Relaxed structures: Hf6SiBi2

One point defect at a time was put into Hf6SiBi2: Hf vacancy (11-fold site); Bi vacancy. The perfect cell has 27 atoms. Its lattice was held, and the atoms relaxed.

Hf6SiBi2 (P31m), relaxed in r2SCAN (VASP):
{"group": "P31m", "cell": {"a": 7.56, "c": 3.916}, "sites": [["Bi", "2b", "1/3", "2/3", 0.5004], ["Hf", "3c", 0, 0.3818, 0.0006], ["Hf", "3c", 0, 0.7643, 0.4993], ["Si", "1a", 0, 0, 0.9995]]}

Hf6SiBi2 (P31m), relaxed in PBEsol (VASP):
{"group": "P31m", "cell": {"a": 7.525, "c": 3.877}, "sites": [["Bi", "2b", "1/3", "2/3", 0.4997], ["Hf", "3c", 0, 0.2369, 0.5005], ["Hf", "3c", 0, 0.6185, 0.9995], ["Si", "1a", 0, 0, 0.0004]]}

A neutral Hf vacancy (11-fold site) in Hf6SiBi2 (P31m), 27-atom cell, relaxed in r2SCAN (VASP):
26
Lattice="7.5602 0 3.9163 -3.7801 6.5473 3.9163 -3.7801 -6.5473 3.9163" pbc="T T T"
Hf -0.876 -1.556 1.948
Hf 1.785 -0.019 1.948
Hf -0.882 1.527 1.963
Hf -2.306 -4.093 3.939
Hf 1.465 -2.538 3.934
Si 0.024 -0.041 3.931
Hf 4.698 -0.05 3.939
Hf -2.862 0.061 3.895
Hf 1.378 2.509 3.895
Hf -2.318 4.015 3.895
Bi -3.822 -2.176 5.778
Hf -0.899 1.558 5.829
Bi 3.796 2.222 5.778
Hf -0.892 -1.537 5.919
Hf 1.777 0.004 5.919
Bi -3.788 2.166 5.884
Bi 0.018 4.363 5.884
Bi 0.02 -4.341 5.962
Bi 3.75 -2.188 5.962
Hf -2.907 -0.009 7.833
Si -0.054 0.093 7.83
Hf 1.462 2.513 7.833
Hf -0.869 -1.534 9.756
Hf 1.763 -0.015 9.756
Hf -0.9 1.559 9.829
Si -0.001 0.002 11.738

A neutral Hf vacancy (11-fold site) in Hf6SiBi2 (P31m), 27-atom cell, relaxed in PBEsol (VASP):
26
Lattice="7.5248 0 3.8767 -3.7624 6.5167 3.8767 -3.7624 -6.5167 3.8767" pbc="T T T"
Hf -0.879 -1.559 1.932
Hf 1.789 -0.018 1.932
Hf -0.878 1.521 1.945
Hf -2.289 -4.077 3.903
Hf 1.459 -2.527 3.893
Hf 4.675 -0.056 3.903
Si 0.028 -0.049 3.895
Hf -2.848 0.062 3.854
Hf 1.371 2.498 3.854
Hf -2.307 3.996 3.858
Bi -3.813 -2.17 5.71
Bi 3.786 2.217 5.71
Hf -0.902 1.563 5.759
Bi -3.772 2.155 5.824
Bi 0.019 4.344 5.824
Bi 0.027 -4.317 5.91
Bi 3.725 -2.182 5.91
Hf -0.896 -1.537 5.867
Hf 1.779 0.007 5.867
Si -0.064 0.111 7.748
Hf -2.899 -0.007 7.751
Hf 1.456 2.507 7.751
Hf -0.868 -1.531 9.648
Hf 1.76 -0.014 9.648
Hf -0.899 1.558 9.741
Si 0.007 -0.012 11.62

A neutral Bi vacancy in Hf6SiBi2 (P31m), 27-atom cell, relaxed in r2SCAN (VASP):
{"group": "R3", "cell": {"a": 13.095, "c": 11.749}, "sites": [["Bi", "3a", 0, 0, 0.4974], ["Bi", "3a", 0, 0, 0.8373], ["Bi", "9b", 0.0023, 0.6673, 0.5002], ["Hf", "9b", 0.0755, 0.8692, 0.0009], ["Hf", "9b", 0.0766, 0.8712, 0.3321], ["Hf", "9b", 0.0794, 0.8722, 0.6673], ["Hf", "9b", 0.1553, 0.4122, 0.498], ["Hf", "9b", 0.1568, 0.4109, 0.1684], ["Hf", "9b", 0.1667, 0.4279, 0.8328], ["Si", "9b", 0.0016, 0.3384, 0.6663]]}

A neutral Bi vacancy in Hf6SiBi2 (P31m), 27-atom cell, relaxed in PBEsol (VASP):
{"group": "R3", "cell": {"a": 13.033, "c": 11.63}, "sites": [["Bi", "3a", 0, 0, 0.169], ["Bi", "3a", 0, 0, 0.8324], ["Bi", "9b", 0.0002, 0.6685, 0.1668], ["Hf", "9b", 0.0752, 0.8695, 0.3331], ["Hf", "9b", 0.0765, 0.8714, 0.6668], ["Hf", "9b", 0.0804, 0.8722, 0.0006], ["Hf", "9b", 0.1561, 0.4124, 0.8305], ["Hf", "9b", 0.1576, 0.411, 0.5026], ["Hf", "9b", 0.1691, 0.4314, 0.1662], ["Si", "9b", 0.0022, 0.3397, 0.9996]]}
